Relaxed structures: In0.4375Ga0.5625As0.9375Sb0.0625/In0.375Al0.125Ga0.5As0.625Sb0.375 on InP(001)

Each layer is strained to the substrate's lattice, and an alloy is one quasirandom cell.

Bulk In0.375Al0.125Ga0.5As0.625Sb0.375, strained in its (001) plane (2 Al, 10 As, 8 Ga, 6 In and 6 Sb atoms), relaxed in r2SCAN+rVV10:
32
Lattice="8.3226 0 0 0 8.3226 0 0 0 12.1543" pbc="T T T"
Ga 8.254 4.216 0.746
Ga 4.235 4.293 0.82
In 4.229 8.201 0.835
Ga 8.254 8.27 0.751
As 6.271 4.316 2.209
Sb 2.056 4.202 2.328
As 6.375 8.194 2.287
Sb 1.953 8.311 2.392
In 6.346 2.108 3.656
Ga 6.304 6.243 3.763
Ga 1.937 2.105 3.892
Ga 2.041 6.246 3.968
As 4.229 6.326 5.18
Sb 4.116 1.995 5.287
As 8.269 6.232 5.292
As 0.009 2.101 5.395
Ga 8.266 4.214 6.713
Al 8.254 8.281 6.71
In 4.23 4.279 6.81
Al 4.258 8.181 6.795
As 6.387 4.188 8.241
As 6.284 8.271 8.17
Sb 2.066 8.181 8.303
Sb 1.954 4.266 8.374
In 6.362 2.061 9.733
In 6.292 6.238 9.848
In 1.944 2.049 9.985
Ga 2.027 6.236 10.06
As 4.117 6.155 11.371
Sb 4.235 2.171 11.477
As 0.033 6.256 11.482
As 8.223 2.064 11.599

A superlattice of the two layers (2 Al, 38 As, 26 Ga, 20 In and 10 Sb atoms), relaxed in r2SCAN:
96
Lattice="8.3226 0 0 0 8.3226 0 0 0 35.797" pbc="T T T"
In 8.321 4.213 0.749
Ga 4.172 4.313 0.74
In 0.002 8.263 0.7
In 4.175 8.171 0.782
As 2.189 4.306 2.209
As 6.141 4.281 2.208
As 2.064 8.197 2.32
As 6.274 8.216 2.321
In 2.117 2.121 3.685
In 6.213 2.121 3.704
Ga 6.23 6.209 3.725
Ga 2.101 6.212 3.761
As 8.305 6.137 5.086
As 0.007 2.19 5.228
As 4.187 6.242 5.156
As 4.16 2.078 5.295
Ga 4.18 4.183 6.574
Ga 8.304 4.207 6.611
Ga 4.182 8.299 6.585
In 8.297 8.284 6.623
As 2.103 4.24 7.914
As 6.216 4.162 8.004
As 2.209 8.241 8.014
As 6.107 0.017 8.106
Ga 2.218 6.206 9.362
Ga 6.115 6.218 9.387
In 2.112 2.112 9.47
Ga 6.185 2.123 9.481
Sb 0.014 6.264 10.742
As 8.217 2.064 10.879
As 4.156 6.141 10.876
As 4.243 2.191 11.014
Ga 4.17 4.213 12.428
In 4.167 8.282 12.422
In 8.305 0.032 12.52
In 8.309 4.132 12.452
As 2.17 4.224 13.901
As 6.145 4.259 13.907
As 2.104 8.261 14.045
As 6.206 8.234 14.053
In 6.21 2.132 15.438
Ga 2.086 6.195 15.39
Ga 6.223 6.198 15.41
In 2.105 2.129 15.5
As 4.155 6.148 16.791
As 8.312 6.206 16.778
As 8.289 2.104 17.024
As 4.188 2.196 17.05
Ga 8.263 8.242 18.232
Ga 8.261 4.239 18.306
Ga 4.223 4.245 18.367
In 4.215 8.26 18.358
As 6.266 4.304 19.746
As 6.383 8.2 19.782
Sb 2.055 4.213 19.883
Sb 1.937 8.296 19.911
In 6.352 2.098 21.185
Ga 6.295 6.248 21.274
Ga 1.92 2.096 21.411
Ga 2.05 6.252 21.509
As 4.235 6.329 22.716
Sb 4.108 1.989 22.801
As 8.263 6.237 22.809
As 0.007 2.097 22.927
Ga 8.266 4.217 24.234
Al 8.255 8.278 24.233
In 4.232 4.271 24.336
Al 4.261 8.185 24.32
As 6.287 8.27 25.688
As 6.392 4.188 25.767
Sb 2.066 8.179 25.822
Sb 1.95 4.264 25.902
In 6.367 2.053 27.25
In 6.299 6.244 27.37
In 1.935 2.04 27.511
Ga 2.023 6.241 27.583
As 4.122 6.159 28.88
Sb 4.238 2.17 28.982
As 0.032 6.272 29.021
As 8.218 2.043 29.132
Ga 8.249 4.207 30.403
Ga 4.245 4.293 30.472
In 4.244 8.203 30.495
Ga 8.259 8.271 30.49
As 6.27 4.303 31.869
Sb 2.062 4.187 31.954
As 6.346 8.187 32.013
Sb 2.005 8.314 32.098
In 6.31 2.121 33.36
Ga 6.276 6.201 33.458
Ga 1.99 2.132 33.572
Ga 2.073 6.203 33.611
As 4.204 6.153 34.904
As 8.297 6.209 34.885
As 0.032 2.102 35.005
Sb 4.117 2.161 35.065
